Relaxed structures from a DFT study of these cases:
- atomic B on the Ni/Si-terminated NiSi(111) surface; axes b < a < c, 1.3 B atoms/nm²
- subsurface interstitial B under the Ni/Si-terminated NiSi(111) surface; axes b < a < c, 1.3 B atoms/nm²
- inward diffusion of B at the Ni/Si-terminated NiSi(111) surface; axes b < a < c, 1.3 B atoms/nm²
- outward diffusion of B at the Ni/Si-terminated NiSi(111) surface; axes b < a < c, 1.3 B atoms/nm²
- the transition state for diffusion of B into the Ni/Si-terminated NiSi(111) surface; axes b < a < c, 1.3 B atoms/nm²

They can include metastable forms, forms that only their symmetry keeps from distorting, and reference structures, such as a clean host or a free molecule. Many lattices were held, and may come from another functional. Learned potentials proposed many of the starting structures, and made any amorphous part.

A slab (1 B, 36 Ni and 40 Si atoms), relaxed in rev-vdW-DF2 with the first 26 atoms held:
77
Lattice="10.154 0 0 -0.47 7.5943 0 0 0 24.3" pbc="T T F"
Si 8.977 0.833 5.5
Si 3.665 4.63 5.5
Ni 1.128 0.699 5.714
Ni 5.97 4.496 5.714
Si 5.958 2.223 5.849
Si 0.646 6.02 5.849
Si 3.379 1.497 5.925
Si 8.221 5.294 5.925
Ni 8.209 3.022 6.06
Ni 2.897 6.819 6.06
Si 0.36 2.887 6.274
Si 5.202 6.684 6.274
Ni 7.278 0.711 7.01
Ni 1.966 4.508 7.01
Ni 4.285 3.147 7.279
Ni 9.127 6.944 7.279
Si 1.049 0.97 8.015
Si 5.891 4.768 8.015
Ni 3.354 0.836 8.229
Ni 8.196 4.633 8.229
Si 5.605 1.635 8.44
Si 8.184 2.361 8.365
Si 0.293 5.432 8.44
Si 2.872 6.158 8.365
Ni 0.281 3.159 8.575
Ni 5.123 6.956 8.575
Si 2.584 3.028 8.776
Si 7.421 6.816 8.764
Ni 9.51 0.83 9.536
Ni 4.183 4.649 9.548
Ni 6.499 3.302 9.815
Ni 1.17 7.096 9.818
Si 3.219 1.146 10.526
Si 8.1 4.957 10.5
Ni 5.534 0.997 10.73
Ni 0.269 4.805 10.801
Si 7.798 1.724 10.882
Si 0.222 2.512 10.865
Si 2.496 5.578 10.941
Si 5.044 6.317 10.905
Ni 2.468 3.306 11.106
Ni 7.287 7.094 11.078
Si 4.791 3.194 11.319
Si 9.624 6.974 11.368
Ni 1.517 1.047 12.058
Ni 8.645 3.372 12.147
Ni 6.379 4.836 12.078
Ni 3.333 7.26 12.278
Si 5.41 1.286 13.038
Ni 7.753 1.184 13.249
Si -0.057 5.023 13.202
Ni 2.321 4.964 13.219
Si 2.374 2.69 13.44
B 7.995 4.743 13.384
Si 9.975 2.014 13.542
Si 4.599 5.764 13.507
Si 7.213 6.58 13.476
Ni 4.608 3.486 13.597
Ni 9.496 7.323 13.663
Si 1.647 7.169 13.829
Si 6.873 3.177 13.914
Ni 3.761 1.208 14.574
Ni 0.766 3.682 14.942
Ni 5.57 7.45 14.861
Ni 8.66 5.198 15.182
Si 2.276 5.278 15.635
Si 7.649 1.398 15.712
Ni 4.632 5.171 15.725
Ni 10.041 1.476 15.811
Si 2.168 2.23 16.05
Si 4.571 2.934 15.98
Ni 1.581 7.558 16.047
Ni 6.745 3.63 16.104
Si 6.75 5.966 16.085
Si 9.641 6.893 16.122
Si 3.778 7.208 16.332
Si 9.04 3.369 16.47

A slab (1 B, 36 Ni and 40 Si atoms), relaxed in rev-vdW-DF2 with the first 26 atoms held:
77
Lattice="10.154 0 0 -0.47 7.5943 0 0 0 24.3" pbc="T T F"
Si 8.977 0.833 5.5
Si 3.665 4.63 5.5
Ni 1.128 0.699 5.714
Ni 5.97 4.496 5.714
Si 5.958 2.223 5.849
Si 0.646 6.02 5.849
Si 3.379 1.497 5.925
Si 8.221 5.294 5.925
Ni 8.209 3.022 6.06
Ni 2.897 6.819 6.06
Si 0.36 2.887 6.274
Si 5.202 6.684 6.274
Ni 7.278 0.711 7.01
Ni 1.966 4.508 7.01
Ni 4.285 3.147 7.279
Ni 9.127 6.944 7.279
Si 1.049 0.97 8.015
Si 5.891 4.768 8.015
Ni 3.354 0.836 8.229
Ni 8.196 4.633 8.229
Si 5.605 1.635 8.44
Si 8.184 2.361 8.365
Si 0.293 5.432 8.44
Si 2.872 6.158 8.365
Ni 0.281 3.159 8.575
Ni 5.123 6.956 8.575
Si 2.586 3.025 8.772
Si 7.42 6.824 8.793
Ni 9.496 0.834 9.531
Ni 4.199 4.649 9.554
Ni 6.506 3.292 9.83
Ni 1.187 7.1 9.796
Si 3.239 1.146 10.519
Si 8.063 4.966 10.509
Ni 0.253 4.81 10.731
Ni 5.546 0.978 10.753
Si 0.202 2.532 10.846
Si 7.783 1.716 10.939
Si 2.504 5.566 10.924
Si 5.089 6.287 10.937
Ni 2.475 3.3 11.096
Ni 7.308 7.079 11.165
Si 4.809 3.193 11.327
Si 9.636 6.987 11.297
Ni 1.518 1.059 12.025
Ni 8.606 3.421 12.149
Ni 6.443 4.833 12.218
Ni 3.323 7.236 12.263
Si -0.016 5.067 13.03
Si 5.382 1.223 13.071
Ni 2.314 4.957 13.208
Ni 7.69 1.143 13.341
Si 9.927 2.02 13.392
Si 2.314 2.708 13.427
Si 4.585 5.725 13.482
Ni 9.468 7.396 13.506
Ni 4.554 3.454 13.592
Si 7.272 6.506 13.675
B 8.188 4.625 13.762
Si 1.574 7.125 13.764
Si 6.806 3.178 13.903
Ni 3.602 1.154 14.464
Ni 0.651 3.611 14.841
Ni 5.43 7.321 14.92
Ni 9.253 5.644 15.147
Si 1.946 5.246 15.637
Ni 9.57 1.603 15.656
Ni 4.308 5.184 15.713
Si 7.22 1.434 15.807
Si 8.48 3.663 15.775
Ni 0.874 7.358 15.919
Si 1.829 1.993 16.008
Si 4.055 2.941 15.986
Ni 6.234 3.524 16.15
Si 6.697 5.789 16.221
Si 3.29 7.215 16.202
Si 8.68 7.244 16.587

A slab (1 B, 36 Ni and 40 Si atoms), relaxed in rev-vdW-DF2 with the first 26 atoms held:
77
Lattice="10.154 0 0 -0.47 7.5943 0 0 0 24.3" pbc="T T F"
Si 8.977 0.833 5.5
Si 3.665 4.63 5.5
Ni 1.128 0.699 5.714
Ni 5.97 4.496 5.714
Si 5.958 2.223 5.849
Si 0.646 6.02 5.849
Si 3.379 1.497 5.925
Si 8.221 5.294 5.925
Ni 8.209 3.022 6.06
Ni 2.897 6.819 6.06
Si 0.36 2.887 6.274
Si 5.202 6.684 6.274
Ni 7.278 0.711 7.01
Ni 1.966 4.508 7.01
Ni 4.285 3.147 7.279
Ni 9.127 6.944 7.279
Si 1.049 0.97 8.015
Si 5.891 4.768 8.015
Ni 3.354 0.836 8.229
Ni 8.196 4.633 8.229
Si 5.605 1.635 8.44
Si 8.184 2.361 8.365
Si 0.293 5.432 8.44
Si 2.872 6.158 8.365
Ni 0.281 3.159 8.575
Ni 5.123 6.956 8.575
Si 2.587 3.02 8.771
Si 7.424 6.81 8.767
Ni 9.508 0.832 9.538
Ni 4.188 4.658 9.553
Ni 6.495 3.3 9.801
Ni 1.176 7.088 9.8
Si 3.24 1.127 10.521
Si 8.086 4.936 10.524
Ni 5.552 1.005 10.752
Ni 0.253 4.814 10.802
Si 7.807 1.747 10.913
Si 0.229 2.511 10.861
Si 5.059 6.322 10.899
Si 2.505 5.594 10.964
Ni 2.464 3.304 11.082
Ni 7.308 7.091 11.083
Si 4.793 3.193 11.314
Si 9.637 6.987 11.339
Ni 1.54 1.011 12.041
Ni 6.394 4.835 12.073
Ni 8.67 3.408 12.215
Ni 3.394 7.269 12.319
Si 5.509 1.3 13.069
Si -0.026 4.938 13.138
Ni 7.805 1.176 13.245
Ni 2.38 4.984 13.237
Si 2.561 2.631 13.348
Si 7.267 6.506 13.407
Si -0.12 2.017 13.492
Si 4.691 5.796 13.516
Ni 4.706 3.515 13.595
Ni 9.585 7.356 13.615
Si 7.019 3.345 13.787
Si 1.76 7.261 13.905
Ni 3.894 1.205 14.615
B 8.731 5.804 14.626
Ni 1.033 3.483 14.78
Ni 5.689 7.482 14.882
Ni 0.531 5.725 15.24
Si 7.682 1.511 15.632
Si 2.661 4.889 15.648
Ni 4.889 5.22 15.744
Ni 9.98 1.675 15.809
Si 9.196 3.937 15.923
Si 4.796 2.939 15.966
Ni 6.958 3.682 16.022
Si 7.146 5.992 16.024
Si 2.361 2.244 16.127
Ni 2.039 0.077 16.163
Si 3.801 7.185 16.278
Si 9.315 7.135 16.36
